Relaxed structures from a DFT study of these cases:
- an inhibitor layer of benzoic acid (bound by PhCOOH + OH* → C7H5O2* + H2O) on amorphous SiO2 with 4.1 OH per nm²
- a full inhibitor layer of benzoic acid (bound by PhCOOH + OH* → C7H5O2* + H2O) on amorphous SiO2 with 4.1 OH per nm²

They can include metastable forms and reference structures, such as a clean host or a free molecule. Learned potentials proposed many of the starting structures, and made any amorphous part.

A slab (C28H28O64Si29), relaxed in r2SCAN+rVV10 with the first 34 atoms held:
149
Lattice="12.0481 0 0 -0.1842 12.0409 0 0 0 30" pbc="T T F"
H 6.495 8.504 6
H 1.397 2.37 6.221
H 5.891 4.253 6.189
H 11.44 11.547 6.235
O 0.269 11.591 6.618
O 0.771 2.226 6.933
O 8.161 3.645 7.092
H 10.633 4.226 7.212
Si 6.606 3.958 7.436
Si 6.571 8.685 7.449
Si 0.771 0.764 7.654
O 7.192 10.182 7.744
H 2.94 4.14 7.884
Si 9.444 3.98 8.027
O 5.941 2.668 8.148
O 7.549 7.546 8.092
O 5.076 8.57 8.086
O 2.237 0.405 8.21
O 6.488 5.182 8.481
O 9.145 0.083 8.704
O 11.695 0.874 8.784
O 9.067 5.368 8.81
O 3.884 10.753 8.875
O 9.703 2.679 8.951
Si 7.654 6.183 8.968
Si 7.948 10.878 9.001
Si 3.326 0.06 9.346
Si 10.2 1.178 9.301
Si 4.285 9.267 9.312
O 8.806 9.659 9.647
O 2.968 8.441 9.835
O 6.863 11.426 10.101
O 5.329 9.28 10.562
O 2.308 11.819 10.685
Si 3.011 4.299 9.33
O 2.991 5.892 9.477
O 4.467 1.166 9.659
Si 5.356 2.517 9.662
O 4.385 3.754 9.984
O 1.807 3.57 10.138
O 7.307 6.466 10.514
Si 2.844 7.026 10.59
O 6.527 2.608 10.792
O 10.353 1.114 10.902
Si 9.197 9.486 11.217
O 1.414 6.787 11.324
O 11.738 3.305 11.548
O 10.669 10.044 11.509
O 4.137 7.037 11.582
O 9.027 3.196 11.74
Si 1.312 3.319 11.662
O 9.015 7.974 11.73
Si 7.103 11.499 11.705
Si 10.449 2.402 11.893
Si 4.978 8.396 11.923
Si 7.604 2.443 11.987
Si 7.674 7.083 11.95
Si 2.021 0.289 12.142
O 7.967 0.867 12.063
O 8.165 10.36 12.107
O 1.953 1.921 12.218
O 0.342 11.806 12.407
O 6.419 7.957 12.522
O 1.753 4.568 12.623
O 5.86 11.328 12.722
Si 1.229 6.104 12.8
Si 11.405 10.616 12.829
O 4.007 9.257 12.883
O 8.025 5.93 13.009
O 2.797 11.633 13.246
O 10.7 1.867 13.382
O 11.772 6.058 13.436
O 0.179 9.346 13.392
O 7.087 2.78 13.487
O 1.966 7.233 13.726
O 10.333 11.285 13.882
Si 3.391 10.297 13.963
H 7.965 10.252 14.34
Si 1.157 8.499 14.375
Si 5.974 11.29 14.374
Si 10.3 0.759 14.468
Si 8.534 5.796 14.526
O 9.095 4.294 14.705
O 5.553 5.267 14.709
Si 7.381 1.907 14.826
O 6.256 0.763 14.916
O 8.796 1.119 14.932
Si 11.297 6.531 14.926
O 9.726 6.858 14.859
O 2.266 9.555 14.874
O 7.176 10.346 14.884
O 4.584 10.722 14.951
H 1.509 1.892 15.139
O 0.135 7.8 15.437
H 3.911 2.321 15.51
C 6.023 6.091 15.453
H 9.431 4.005 15.571
O 1.502 4.85 15.614
O 7.367 6.27 15.586
O 11.373 1.014 15.674
H 3.421 5.979 15.822
C 2.033 1.38 15.937
O 11.433 5.373 16.111
C 3.381 1.629 16.155
O 7.046 2.829 16.159
C 5.244 6.98 16.339
C 0.589 4.829 16.412
C 3.869 6.756 16.428
C 11.986 0.116 16.493
C 1.353 0.465 16.743
O 11.232 11.194 16.937
H 6.907 8.166 17.005
C 5.845 7.985 17.097
C 4.041 0.994 17.201
O 9.027 3.162 17.162
C 7.813 3.256 17.169
H 5.18 3.992 17.234
C 3.102 7.515 17.296
H 5.093 1.192 17.368
H 2.034 7.341 17.372
H 2.753 3.837 17.515
C 0.672 4.246 17.762
C 1.84 11.858 17.782
C 3.36 0.097 18.018
C 5.067 8.753 17.952
C 5.714 4.241 18.143
C 3.701 8.513 18.059
C 1.909 3.761 18.187
C 7.061 3.896 18.267
H 10.658 4.547 18.269
H 1.294 11.144 18.386
H 5.529 9.542 18.532
C 11.613 4.173 18.608
H 3.097 9.109 18.732
H 3.698 11.646 18.831
H 4.059 5.254 19.051
C 5.089 4.943 19.164
C 2.038 3.185 19.44
C 7.764 4.232 19.427
H 8.806 3.953 19.5
H 2.999 2.803 19.761
C 11.746 3.593 19.86
C 0.928 3.095 20.274
C 5.792 5.274 20.316
H 10.888 3.522 20.519
C 7.128 4.909 20.453
H 5.297 5.827 21.106
H 1.023 2.635 21.251
H 7.674 5.167 21.352
